Relaxed structures from a DFT study of B on Si's site at the double Shockley stacking fault (6,2) on (0001) in SiC (P63mc); 4H polytype

They can include metastable forms, forms that only their symmetry keeps from distorting, and reference structures, such as a clean host or a free molecule. Many lattices were held, and may come from another functional. Learned potentials proposed many of the starting structures, and made any amorphous part.

A periodic cell with the fault and a point defect at one site (1 B, 144 C and 143 Si atoms, charge -1), relaxed in r2SCAN:
288
Lattice="9.2277 -5.3276 0 0 10.6552 0 -1.538 0.8879 30.1994" pbc="T T T"
Si 4.615 -2.665 0.008
Si 7.691 -2.665 0.007
Si 0.001 -0.001 0.008
Si 3.077 -0.001 0.008
Si 6.153 -0.001 0.008
Si 1.539 2.663 0.007
Si 4.615 2.663 0.008
Si 7.691 2.663 0.008
Si 0.001 5.327 0.008
Si 3.077 5.327 0.008
Si 6.153 5.327 0.008
Si 1.539 7.99 0.008
C 4.616 -2.665 1.894
C 7.692 -2.665 1.894
C 0.002 -0.001 1.894
C 3.078 -0.002 1.895
C 6.154 -0.001 1.894
C 1.54 2.662 1.894
C 4.616 2.662 1.895
C 7.692 2.662 1.894
C 0.002 5.326 1.894
C 3.078 5.326 1.895
C 6.154 5.326 1.895
C 1.54 7.99 1.894
Si 7.692 -4.441 2.53
Si 3.078 -1.777 2.53
Si 6.154 -1.777 2.53
Si 1.54 0.887 2.53
Si 4.616 0.886 2.53
Si 7.692 0.886 2.53
Si 0.002 3.55 2.53
Si 3.078 3.55 2.53
Si 6.154 3.55 2.53
Si 1.54 6.214 2.53
Si 4.616 6.214 2.53
Si 0.002 8.878 2.53
C 7.692 -4.441 4.421
C 3.078 -1.777 4.421
C 6.154 -1.777 4.42
C 1.54 0.886 4.421
C 4.616 0.886 4.421
C 7.692 0.886 4.421
C 0.002 3.55 4.42
C 3.078 3.55 4.421
C 6.154 3.55 4.421
C 1.54 6.214 4.421
C 4.616 6.214 4.421
C 0.002 8.878 4.42
Si 4.616 -2.665 5.052
Si 7.692 -2.665 5.051
Si 0.002 -0.002 5.051
Si 3.078 -0.001 5.051
Si 6.154 -0.002 5.052
Si 1.54 2.662 5.051
Si 4.616 2.663 5.052
Si 7.692 2.662 5.052
Si 0.002 5.326 5.051
Si 3.078 5.326 5.052
Si 6.154 5.326 5.051
Si 1.54 7.99 5.051
C 4.615 -2.664 6.934
C 7.691 -2.665 6.933
C 0.001 -0.001 6.933
C 3.076 0 6.933
C 6.152 -0.001 6.934
C 1.539 2.663 6.933
C 4.615 2.663 6.934
C 7.691 2.663 6.934
C 0.001 5.326 6.933
C 3.077 5.326 6.934
C 6.153 5.327 6.933
C 1.538 7.99 6.934
Si 6.153 -3.552 7.574
Si 1.538 -0.889 7.573
Si 4.613 -0.888 7.574
Si 7.691 -0.889 7.573
Si 0.001 1.775 7.573
Si 3.076 1.775 7.574
Si 6.153 1.775 7.572
Si 1.539 4.438 7.573
Si 4.616 4.44 7.574
Si 7.691 4.439 7.574
Si 0.001 7.101 7.574
Si 3.077 7.103 7.572
C 6.152 -3.551 9.46
C 4.61 -0.886 9.462
C 7.689 -0.889 9.46
C 0 1.776 9.459
C 3.076 1.777 9.46
C 6.152 1.775 9.458
C 1.539 4.438 9.46
C 4.618 4.442 9.462
C 7.691 4.439 9.46
C 0 7.099 9.462
C 3.076 7.103 9.458
C 1.537 9.767 9.46
Si 4.613 -2.663 10.092
Si 7.691 -2.665 10.098
Si 0 0.001 10.098
Si 3.07 0.003 10.101
Si 6.151 -0.001 10.092
Si 1.537 2.662 10.098
Si 4.614 2.664 10.092
Si 7.69 2.663 10.092
Si 0 5.32 10.101
Si 3.077 5.327 10.092
Si 6.158 5.331 10.101
Si 1.537 7.99 10.092
C 4.612 -2.662 11.972
C 7.69 -2.664 11.972
C 0 0 11.972
C 3.064 0.006 11.983
C 6.149 0 11.972
C 1.537 2.663 11.972
C 4.616 2.666 11.972
C 7.691 2.661 11.972
C 0 5.314 11.983
C 3.078 5.328 11.972
C 6.163 5.334 11.983
C 1.537 7.989 11.972
Si 7.711 -4.428 12.643
Si 3.072 -1.772 12.605
Si 6.155 -1.778 12.604
Si 1.517 0.9 12.643
Si 4.608 0.889 12.605
Si 7.692 0.882 12.605
Si 0 3.527 12.643
Si 3.073 3.55 12.604
Si 6.156 3.556 12.605
Si 1.536 6.21 12.605
Si 4.619 6.216 12.605
Si 0 8.882 12.604
C 7.784 -4.385 14.521
C 3.065 -1.766 14.485
C 6.15 -1.775 14.484
C 1.443 0.943 14.521
C 4.599 0.892 14.485
C 7.693 0.873 14.485
C 0 3.442 14.521
C 3.077 3.552 14.484
C 6.163 3.562 14.485
C 1.535 6.2 14.485
C 4.628 6.22 14.485
C 0 8.877 14.484
Si 6.199 -3.556 15.103
Si 4.613 -0.888 15.104
Si 7.717 -0.927 15.103
Si 1.518 -0.845 15.103
B -0.001 1.775 15.106
Si 3.029 1.772 15.103
Si 6.152 1.776 15.105
Si 1.511 4.4 15.103
Si 4.615 4.44 15.104
Si 7.71 4.482 15.103
Si 0 7.102 15.104
Si 3.076 7.103 15.105
C 0 1.776 16.877
C 6.153 -3.552 16.992
C 1.537 -0.887 16.992
C 4.614 -0.888 16.994
C 7.69 -0.89 16.992
C 3.074 1.776 16.993
C 6.152 1.776 16.993
C 1.538 4.438 16.992
C 4.614 4.44 16.994
C 7.691 4.44 16.993
C 0 7.103 16.993
C 3.076 7.103 16.994
Si 4.618 -2.666 17.609
Si 7.718 -2.681 17.575
Si 0 0.033 17.575
Si 3.072 0.002 17.609
Si 6.156 -0.004 17.609
Si 1.509 2.647 17.575
Si 4.609 2.662 17.609
Si 7.69 2.669 17.609
Si 0 5.323 17.609
Si 3.072 5.324 17.609
Si 6.155 5.329 17.609
Si 1.537 7.996 17.609
C 4.614 -2.664 19.504
C 7.695 -2.667 19.488
C -0.001 0.008 19.488
C 3.075 0 19.505
C 6.152 0 19.504
C 1.53 2.661 19.489
C 4.612 2.663 19.504
C 7.689 2.665 19.504
C -0.001 5.328 19.504
C 3.074 5.328 19.504
C 6.151 5.328 19.504
C 1.537 7.993 19.504
Si 7.692 -4.437 20.117
Si 3.076 -1.775 20.123
Si 6.158 -1.779 20.115
Si 1.533 0.891 20.116
Si 4.613 0.887 20.123
Si 7.689 0.889 20.123
Si -0.001 3.548 20.116
Si 3.068 3.548 20.115
Si 6.15 3.552 20.123
Si 1.536 6.217 20.123
Si 4.613 6.215 20.123
Si -0.001 8.888 20.115
C 7.689 -4.439 22.014
C 3.075 -1.775 22.017
C 6.153 -1.777 22.013
C 1.536 0.889 22.014
C 4.613 0.888 22.017
C 7.688 0.889 22.017
C -0.001 3.552 22.014
C 3.072 3.551 22.013
C 6.15 3.552 22.017
C 1.536 6.217 22.017
C 4.612 6.216 22.017
C -0.002 8.882 22.013
Si 6.152 -3.552 22.642
Si 1.536 -0.886 22.641
Si 4.614 -0.889 22.641
Si 7.689 -0.888 22.641
Si -0.001 1.777 22.642
Si 3.073 1.776 22.641
Si 6.15 1.776 22.643
Si 1.536 4.44 22.641
Si 4.611 4.439 22.641
Si 7.688 4.441 22.642
Si -0.001 7.106 22.641
Si 3.075 7.104 22.643
C 6.151 -3.552 24.541
C 1.537 -0.888 24.541
C 4.614 -0.888 24.541
C 7.689 -0.888 24.541
C -0.001 1.776 24.541
C 3.075 1.776 24.541
C 6.151 1.776 24.542
C 1.537 4.44 24.541
C 4.613 4.439 24.541
C 7.689 4.44 24.541
C -0.001 7.104 24.541
C 3.075 7.104 24.542
Si 7.689 -4.44 25.163
Si 3.075 -1.776 25.163
Si 6.152 -1.776 25.163
Si 1.538 0.888 25.163
Si 4.613 0.888 25.163
Si 7.689 0.888 25.163
Si 0 3.552 25.163
Si 3.075 3.552 25.163
Si 6.151 3.552 25.163
Si 1.537 6.216 25.163
Si 4.614 6.215 25.163
Si 0 8.88 25.163
C 7.69 -4.44 27.054
C 3.076 -1.776 27.054
C 6.152 -1.777 27.054
C 1.538 0.887 27.054
C 4.614 0.887 27.054
C 7.69 0.887 27.054
C 0 3.551 27.054
C 3.076 3.551 27.054
C 6.152 3.551 27.054
C 1.538 6.215 27.054
C 4.614 6.215 27.054
C 0 8.879 27.054
Si 4.614 -2.664 27.685
Si 7.69 -2.665 27.686
Si 0 -0.001 27.686
Si 3.076 -0.001 27.686
Si 6.152 -0.001 27.685
Si 1.538 2.663 27.686
Si 4.614 2.663 27.685
Si 7.69 2.663 27.685
Si 0 5.327 27.686
Si 3.076 5.327 27.686
Si 6.152 5.327 27.686
Si 1.538 7.991 27.685
C 4.615 -2.665 29.581
C 7.691 -2.665 29.581
C 0.001 -0.001 29.581
C 3.077 -0.001 29.581
C 6.153 -0.001 29.581
C 1.539 2.663 29.581
C 4.615 2.663 29.581
C 7.691 2.663 29.581
C 0.001 5.327 29.581
C 3.077 5.327 29.581
C 6.153 5.327 29.581
C 1.539 7.99 29.581

A periodic cell with the fault and a point defect at one site (1 B, 144 C and 143 Si atoms, charge -1), relaxed in r2SCAN:
288
Lattice="9.2277 -5.3276 0 0 10.6552 0 -1.538 0.8879 30.1994" pbc="T T T"
Si 4.616 -2.665 0.003
Si 7.692 -2.665 0.003
Si 0.002 -0.001 0.003
Si 3.078 -0.001 0.003
Si 6.154 -0.001 0.003
Si 1.54 2.663 0.003
Si 4.616 2.663 0.003
Si 7.692 2.663 0.003
Si 0.002 5.327 0.003
Si 3.078 5.326 0.003
Si 6.154 5.327 0.003
Si 1.54 7.99 0.003
C 4.616 -2.665 1.892
C 7.692 -2.665 1.892
C 0.003 -0.002 1.892
C 3.078 -0.002 1.892
C 6.154 -0.002 1.892
C 1.541 2.662 1.893
C 4.616 2.662 1.892
C 7.692 2.662 1.892
C 0.003 5.326 1.892
C 3.078 5.326 1.892
C 6.154 5.326 1.892
C 1.54 7.99 1.892
Si 7.692 -4.441 2.526
Si 3.078 -1.777 2.526
Si 6.154 -1.777 2.525
Si 1.541 0.886 2.526
Si 4.616 0.886 2.526
Si 7.692 0.886 2.525
Si 0.003 3.55 2.526
Si 3.079 3.55 2.526
Si 6.154 3.55 2.526
Si 1.54 6.214 2.526
Si 4.616 6.214 2.526
Si 0.003 8.878 2.526
C 7.693 -4.441 4.419
C 3.078 -1.778 4.419
C 6.154 -1.777 4.419
C 1.541 0.886 4.419
C 4.616 0.886 4.419
C 7.692 0.886 4.419
C 0.003 3.55 4.419
C 3.079 3.55 4.419
C 6.154 3.55 4.419
C 1.541 6.214 4.419
C 4.617 6.214 4.419
C 0.003 8.878 4.419
Si 4.616 -2.665 5.047
Si 7.692 -2.665 5.047
Si 0.003 -0.002 5.047
Si 3.078 -0.002 5.047
Si 6.154 -0.001 5.047
Si 1.54 2.662 5.047
Si 4.616 2.662 5.047
Si 7.692 2.662 5.047
Si 0.002 5.326 5.047
Si 3.078 5.326 5.047
Si 6.154 5.326 5.047
Si 1.54 7.99 5.047
C 4.615 -2.665 6.931
C 7.691 -2.664 6.932
C 0.001 -0.001 6.932
C 3.077 -0.001 6.932
C 6.153 -0.001 6.931
C 1.539 2.663 6.931
C 4.615 2.663 6.932
C 7.691 2.663 6.931
C 0.001 5.327 6.932
C 3.077 5.327 6.932
C 6.153 5.327 6.931
C 1.539 7.99 6.931
Si 6.153 -3.552 7.569
Si 1.539 -0.889 7.569
Si 4.615 -0.889 7.569
Si 7.69 -0.888 7.569
Si 0.001 1.775 7.569
Si 3.077 1.775 7.569
Si 6.153 1.775 7.569
Si 1.539 4.439 7.569
Si 4.615 4.439 7.569
Si 7.691 4.439 7.569
Si 0.001 7.103 7.569
Si 3.077 7.103 7.569
C 6.152 -3.552 9.458
C 4.613 -0.888 9.458
C 7.689 -0.888 9.459
C 0 1.776 9.458
C 3.076 1.776 9.458
C 6.152 1.776 9.458
C 1.538 4.439 9.458
C 4.615 4.44 9.459
C 7.69 4.44 9.458
C 0 7.103 9.458
C 3.076 7.103 9.458
C 1.538 9.766 9.459
Si 4.614 -2.664 10.09
Si 7.69 -2.664 10.091
Si 0 0 10.091
Si 3.076 0 10.091
Si 6.15 0.001 10.092
Si 1.538 2.664 10.091
Si 4.614 2.664 10.091
Si 7.69 2.663 10.089
Si 0 5.327 10.091
Si 3.076 5.327 10.091
Si 6.153 5.328 10.092
Si 1.538 7.989 10.092
C 4.614 -2.664 11.97
C 7.69 -2.663 11.972
C 0.001 -0.001 11.972
C 3.075 -0.001 11.972
C 6.149 0.002 11.974
C 1.538 2.663 11.971
C 4.614 2.664 11.972
C 7.69 2.663 11.97
C 0 5.326 11.972
C 3.077 5.326 11.972
C 6.155 5.329 11.974
C 1.538 7.987 11.974
Si 7.695 -4.437 12.614
Si 6.152 -1.775 12.606
Si 1.538 0.889 12.611
Si 4.608 0.891 12.614
Si 7.689 0.887 12.606
Si 0.001 3.551 12.611
Si 3.075 3.551 12.611
Si 6.152 3.552 12.606
Si 1.538 6.209 12.614
Si 4.615 6.215 12.606
Si 0.001 8.878 12.606
Si 3.076 8.878 12.606
C 7.701 -4.433 14.497
C 6.15 -1.774 14.486
C 1.538 0.888 14.486
C 4.602 0.894 14.497
C 7.687 0.888 14.486
C 0 3.551 14.486
C 3.075 3.551 14.486
C 6.153 3.554 14.486
C 1.538 6.202 14.497
C 4.616 6.216 14.486
C 0.001 8.876 14.486
C 3.075 8.876 14.486
Si 6.157 -3.551 15.118
Si 1.538 -0.885 15.117
Si 4.61 -0.884 15.118
Si 7.692 -0.89 15.117
Si 6.146 1.777 15.118
Si 4.611 4.438 15.117
Si 7.693 4.444 15.118
Si 0.002 7.098 15.118
Si 3.074 7.098 15.119
Si 0.021 1.788 15.157
Si 3.055 1.788 15.157
Si 1.538 4.415 15.157
C 6.166 -3.548 16.999
C 4.602 -0.878 16.999
C 7.688 -0.888 16.997
C 0.095 1.83 17.035
C 2.98 1.83 17.035
C 6.137 1.78 16.999
C 1.538 4.33 17.035
C 4.615 4.44 16.997
C 7.701 4.449 16.999
C 0.003 7.088 16.999
C 3.073 7.089 16.999
C 1.538 9.765 16.997
Si 4.614 -2.664 17.619
Si 7.737 -2.668 17.616
Si 0.02 0.042 17.616
Si 3.055 0.042 17.617
Si 6.15 0 17.618
B 1.537 2.664 17.62
Si 4.566 2.66 17.616
Si 7.689 2.663 17.619
Si 0.026 5.288 17.616
Si 3.049 5.289 17.616
Si 6.153 5.328 17.618
Si 1.538 7.99 17.618
C 1.537 2.664 19.391
C 4.613 -2.664 19.507
C 7.69 -2.664 19.506
C 0 0.001 19.506
C 3.074 0.001 19.506
C 6.151 0 19.507
C 4.611 2.664 19.506
C 7.689 2.664 19.507
C -0.001 5.326 19.506
C 3.075 5.326 19.506
C 6.151 5.328 19.507
C 1.537 7.991 19.507
Si 7.692 -4.438 20.122
Si 3.074 -1.771 20.122
Si 6.156 -1.778 20.122
Si 1.537 0.92 20.089
Si 4.609 0.89 20.122
Si 7.693 0.885 20.122
Si 0.027 3.536 20.089
Si 3.046 3.535 20.089
Si 6.146 3.55 20.122
Si 1.537 6.212 20.122
Si 4.609 6.212 20.122
Si 0 8.884 20.122
C 7.688 -4.439 22.017
C 3.075 -1.774 22.016
C 6.151 -1.776 22.016
C 1.537 0.895 22.002
C 4.613 0.888 22.017
C 7.689 0.888 22.016
C 0.005 3.548 22.002
C 3.068 3.548 22.002
C 6.15 3.551 22.016
C 1.537 6.216 22.017
C 4.611 6.216 22.016
C -0.002 8.881 22.016
Si 1.537 -0.88 22.633
Si 4.614 -0.887 22.64
Si 7.695 -0.891 22.633
Si 0.002 1.778 22.634
Si 3.071 1.778 22.634
Si 6.15 1.775 22.64
Si 1.537 4.436 22.634
Si 4.606 4.436 22.633
Si 7.687 4.441 22.64
Si 0 7.104 22.64
Si 3.074 7.104 22.64
Si 6.151 7.103 22.64
C 6.151 -3.552 24.54
C 1.538 -0.886 24.536
C 4.614 -0.888 24.54
C 7.691 -0.889 24.536
C 0 1.776 24.538
C 3.075 1.776 24.538
C 6.152 1.775 24.54
C 1.537 4.439 24.538
C 4.611 4.439 24.536
C 7.689 4.44 24.54
C 0 7.104 24.54
C 3.075 7.104 24.54
Si 7.69 -4.439 25.159
Si 3.075 -1.775 25.158
Si 6.153 -1.776 25.158
Si 1.538 0.889 25.158
Si 4.613 0.888 25.159
Si 7.69 0.887 25.158
Si 0.001 3.551 25.158
Si 3.075 3.551 25.158
Si 6.15 3.552 25.158
Si 1.538 6.215 25.159
Si 4.613 6.214 25.158
Si 0 8.88 25.158
C 7.691 -4.44 27.052
C 3.076 -1.776 27.052
C 6.153 -1.776 27.052
C 1.539 0.888 27.052
C 4.614 0.887 27.052
C 7.691 0.887 27.052
C 0.001 3.551 27.052
C 3.077 3.551 27.052
C 6.152 3.551 27.052
C 1.539 6.215 27.052
C 4.615 6.214 27.052
C 0.001 8.879 27.052
Si 4.615 -2.664 27.68
Si 7.691 -2.664 27.681
Si 0.001 0 27.681
Si 3.077 0 27.681
Si 6.153 -0.001 27.681
Si 1.539 2.663 27.681
Si 4.615 2.663 27.681
Si 7.691 2.663 27.68
Si 0.001 5.327 27.681
Si 3.077 5.327 27.681
Si 6.153 5.327 27.681
Si 1.539 7.991 27.681
C 4.616 -2.665 29.578
C 7.692 -2.665 29.579
C 0.002 -0.001 29.579
C 3.078 -0.001 29.579
C 6.154 -0.001 29.579
C 1.54 2.663 29.579
C 4.616 2.663 29.579
C 7.691 2.663 29.578
C 0.002 5.327 29.579
C 3.078 5.327 29.579
C 6.154 5.327 29.579
C 1.54 7.99 29.579

A periodic cell with the fault and a point defect at one site (1 B, 144 C and 143 Si atoms, charge -1), relaxed in r2SCAN:
288
Lattice="9.2277 -5.3276 0 0 10.6552 0 -1.538 0.8879 30.1994" pbc="T T T"
Si 4.614 -2.665 0.012
Si 7.69 -2.664 0.012
Si 0 -0.001 0.011
Si 3.076 -0.001 0.011
Si 6.152 -0.001 0.012
Si 1.538 2.663 0.011
Si 4.614 2.663 0.011
Si 7.69 2.663 0.012
Si 0 5.327 0.012
Si 3.076 5.327 0.012
Si 6.152 5.327 0.012
Si 1.538 7.991 0.012
C 4.615 -2.665 1.896
C 7.691 -2.665 1.896
C 0.001 -0.001 1.896
C 3.077 -0.001 1.896
C 6.153 -0.001 1.896
C 1.539 2.663 1.895
C 4.615 2.663 1.896
C 7.691 2.662 1.896
C 0.001 5.327 1.897
C 3.077 5.327 1.896
C 6.153 5.327 1.897
C 1.539 7.99 1.896
Si 7.691 -4.441 2.533
Si 3.077 -1.777 2.533
Si 6.153 -1.777 2.534
Si 1.539 0.887 2.533
Si 4.615 0.887 2.534
Si 7.691 0.887 2.535
Si 0.001 3.551 2.533
Si 3.077 3.55 2.533
Si 6.153 3.551 2.534
Si 1.54 6.214 2.534
Si 4.615 6.214 2.535
Si 0.002 8.878 2.533
C 7.691 -4.441 4.422
C 3.077 -1.777 4.422
C 6.153 -1.777 4.423
C 1.54 0.887 4.421
C 4.615 0.887 4.422
C 7.692 0.887 4.425
C 0.002 3.55 4.422
C 3.078 3.55 4.422
C 6.154 3.55 4.423
C 1.54 6.214 4.423
C 4.615 6.214 4.425
C 0.002 8.878 4.422
Si 4.615 -2.664 5.056
Si 7.691 -2.665 5.055
Si 0.002 -0.001 5.055
Si 3.077 -0.001 5.055
Si 6.152 -0.001 5.056
Si 1.54 2.662 5.055
Si 4.615 2.663 5.055
Si 7.692 2.664 5.056
Si 0.002 5.325 5.056
Si 3.077 5.325 5.056
Si 6.154 5.326 5.056
Si 1.54 7.991 5.055
C 4.614 -2.662 6.937
C 7.691 -2.665 6.935
C 0.002 0 6.934
C 3.075 0 6.934
C 6.15 -0.001 6.937
C 1.539 2.661 6.934
C 4.614 2.663 6.935
C 7.692 2.665 6.937
C 0.002 5.325 6.937
C 3.076 5.325 6.937
C 6.155 5.327 6.937
C 1.539 7.991 6.935
Si 6.152 -3.552 7.574
Si 1.539 -0.886 7.578
Si 4.608 -0.885 7.582
Si 7.69 -0.889 7.574
Si 0.003 1.774 7.578
Si 3.075 1.774 7.579
Si 6.153 1.776 7.574
Si 1.539 4.432 7.582
Si 4.616 4.439 7.575
Si 7.697 4.442 7.582
Si 0.002 7.102 7.574
Si 3.076 7.102 7.574
C 6.15 -3.55 9.46
C 1.538 -0.887 9.459
C 4.602 -0.881 9.471
C 7.687 -0.888 9.46
C 0.001 1.775 9.459
C 3.075 1.775 9.459
C 6.154 1.777 9.46
C 1.538 4.425 9.471
C 4.617 4.44 9.46
C 7.702 4.446 9.471
C 0.001 7.1 9.46
C 3.075 7.101 9.46
Si 4.61 -2.659 10.091
Si 7.693 -2.666 10.09
Si 0.021 0.012 10.131
Si 3.055 0.012 10.131
Si 6.146 0 10.091
Si 1.538 2.639 10.131
Si 4.611 2.662 10.09
Si 7.694 2.668 10.091
Si 0.002 5.322 10.091
Si 3.074 5.322 10.091
Si 6.158 5.328 10.091
Si 1.538 7.995 10.09
C 4.603 -2.654 11.971
C 7.689 -2.664 11.97
C 6.137 0.004 11.972
C 0.095 0.054 12.008
C 2.981 0.054 12.008
C 1.538 2.553 12.008
C 4.615 2.664 11.97
C 7.701 2.673 11.971
C 0.003 5.312 11.971
C 3.073 5.312 11.971
C 6.166 5.332 11.971
C 1.538 7.99 11.97
Si 7.737 -4.444 12.589
Si 6.151 -1.776 12.59
Si 3.056 -1.733 12.589
B 1.538 0.887 12.593
Si 4.567 0.884 12.59
Si 7.69 0.887 12.591
Si 0.027 3.512 12.589
Si 3.049 3.512 12.589
Si 6.153 3.552 12.59
Si 1.538 6.214 12.59
Si 4.614 6.215 12.591
Si 0.021 8.921 12.589
C 1.539 0.887 14.363
C 7.691 -4.44 14.479
C 3.075 -1.776 14.479
C 6.152 -1.776 14.48
C 4.613 0.888 14.479
C 7.69 0.887 14.48
C 0.001 3.549 14.479
C 3.076 3.55 14.479
C 6.152 3.551 14.48
C 1.538 6.215 14.48
C 4.614 6.215 14.48
C 0.001 8.88 14.479
Si 6.157 -3.554 15.095
Si 1.538 -0.856 15.062
Si 4.611 -0.887 15.096
Si 7.694 -0.892 15.095
Si 0.029 1.758 15.062
Si 3.048 1.759 15.062
Si 6.147 1.773 15.095
Si 1.538 4.436 15.096
Si 4.61 4.436 15.095
Si 7.693 4.441 15.096
Si 0.001 7.108 15.095
Si 3.075 7.108 15.096
C 6.152 -3.553 16.99
C 1.538 -0.881 16.974
C 4.614 -0.888 16.991
C 7.69 -0.889 16.99
C 0.006 1.772 16.974
C 3.069 1.772 16.975
C 6.151 1.775 16.99
C 1.538 4.439 16.991
C 4.613 4.439 16.99
C 7.69 4.439 16.991
C 0 7.104 16.99
C 3.076 7.104 16.99
Si 4.614 -2.664 17.61
Si 7.696 -2.668 17.601
Si 0.003 0.002 17.603
Si 3.072 0.002 17.603
Si 6.152 -0.001 17.61
Si 1.538 2.659 17.603
Si 4.607 2.66 17.601
Si 7.689 2.664 17.609
Si 0 5.328 17.61
Si 3.075 5.328 17.61
Si 6.152 5.326 17.61
Si 1.538 7.999 17.601
C 4.613 -2.664 19.505
C 7.69 -2.665 19.499
C -0.001 0.001 19.501
C 3.074 0 19.501
C 6.151 0 19.505
C 1.536 2.664 19.501
C 4.611 2.663 19.5
C 7.688 2.664 19.504
C -0.002 5.328 19.504
C 3.074 5.328 19.504
C 6.15 5.328 19.504
C 1.536 7.994 19.5
Si 7.689 -4.44 20.123
Si 3.074 -1.775 20.123
Si 6.152 -1.777 20.123
Si 1.536 0.888 20.123
Si 4.611 0.888 20.123
Si 7.688 0.888 20.126
Si -0.001 3.551 20.123
Si 3.073 3.551 20.123
Si 6.149 3.551 20.123
Si 1.536 6.218 20.123
Si 4.612 6.216 20.126
Si -0.001 8.881 20.123
C 7.688 -4.439 22.017
C 3.074 -1.775 22.017
C 6.15 -1.776 22.017
C 1.536 0.889 22.017
C 4.612 0.889 22.017
C 7.688 0.888 22.018
C -0.002 3.552 22.017
C 3.074 3.552 22.017
C 6.149 3.552 22.017
C 1.536 6.217 22.017
C 4.612 6.216 22.018
C -0.002 8.88 22.017
Si 6.15 -3.551 22.646
Si 1.536 -0.887 22.646
Si 4.612 -0.887 22.645
Si 7.688 -0.888 22.646
Si -0.002 1.776 22.646
Si 3.074 1.776 22.646
Si 6.15 1.776 22.646
Si 1.536 4.44 22.645
Si 4.612 4.44 22.646
Si 7.688 4.44 22.645
Si -0.002 7.104 22.646
Si 3.074 7.104 22.646
C 6.15 -3.551 24.543
C 1.536 -0.888 24.543
C 4.612 -0.888 24.543
C 7.688 -0.888 24.543
C -0.002 1.776 24.543
C 3.074 1.776 24.543
C 6.15 1.776 24.543
C 1.536 4.44 24.542
C 4.612 4.44 24.543
C 7.688 4.44 24.543
C -0.001 7.104 24.543
C 3.074 7.104 24.543
Si 7.688 -4.439 25.167
Si 3.075 -1.776 25.167
Si 6.15 -1.775 25.167
Si 1.537 0.888 25.167
Si 4.612 0.888 25.167
Si 7.688 0.888 25.167
Si -0.001 3.552 25.167
Si 3.075 3.552 25.167
Si 6.15 3.552 25.167
Si 1.537 6.216 25.167
Si 4.612 6.216 25.167
Si -0.001 8.88 25.167
C 7.689 -4.44 27.056
C 3.075 -1.776 27.056
C 6.151 -1.776 27.056
C 1.537 0.888 27.056
C 4.613 0.888 27.056
C 7.689 0.888 27.056
C -0.001 3.552 27.056
C 3.075 3.552 27.056
C 6.151 3.552 27.056
C 1.537 6.216 27.056
C 4.613 6.216 27.056
C -0.001 8.879 27.056
Si 4.613 -2.664 27.689
Si 7.689 -2.664 27.689
Si -0.001 0 27.689
Si 3.075 0 27.69
Si 6.151 0 27.689
Si 1.537 2.664 27.689
Si 4.613 2.664 27.689
Si 7.689 2.664 27.689
Si -0.001 5.328 27.69
Si 3.075 5.328 27.689
Si 6.151 5.328 27.69
Si 1.537 7.991 27.689
C 4.614 -2.664 29.582
C 7.69 -2.664 29.582
C 0 -0.001 29.582
C 3.076 -0.001 29.583
C 6.152 -0.001 29.583
C 1.538 2.663 29.582
C 4.614 2.663 29.582
C 7.69 2.663 29.582
C 0 5.327 29.583
C 3.076 5.327 29.583
C 6.152 5.327 29.583
C 1.538 7.991 29.582
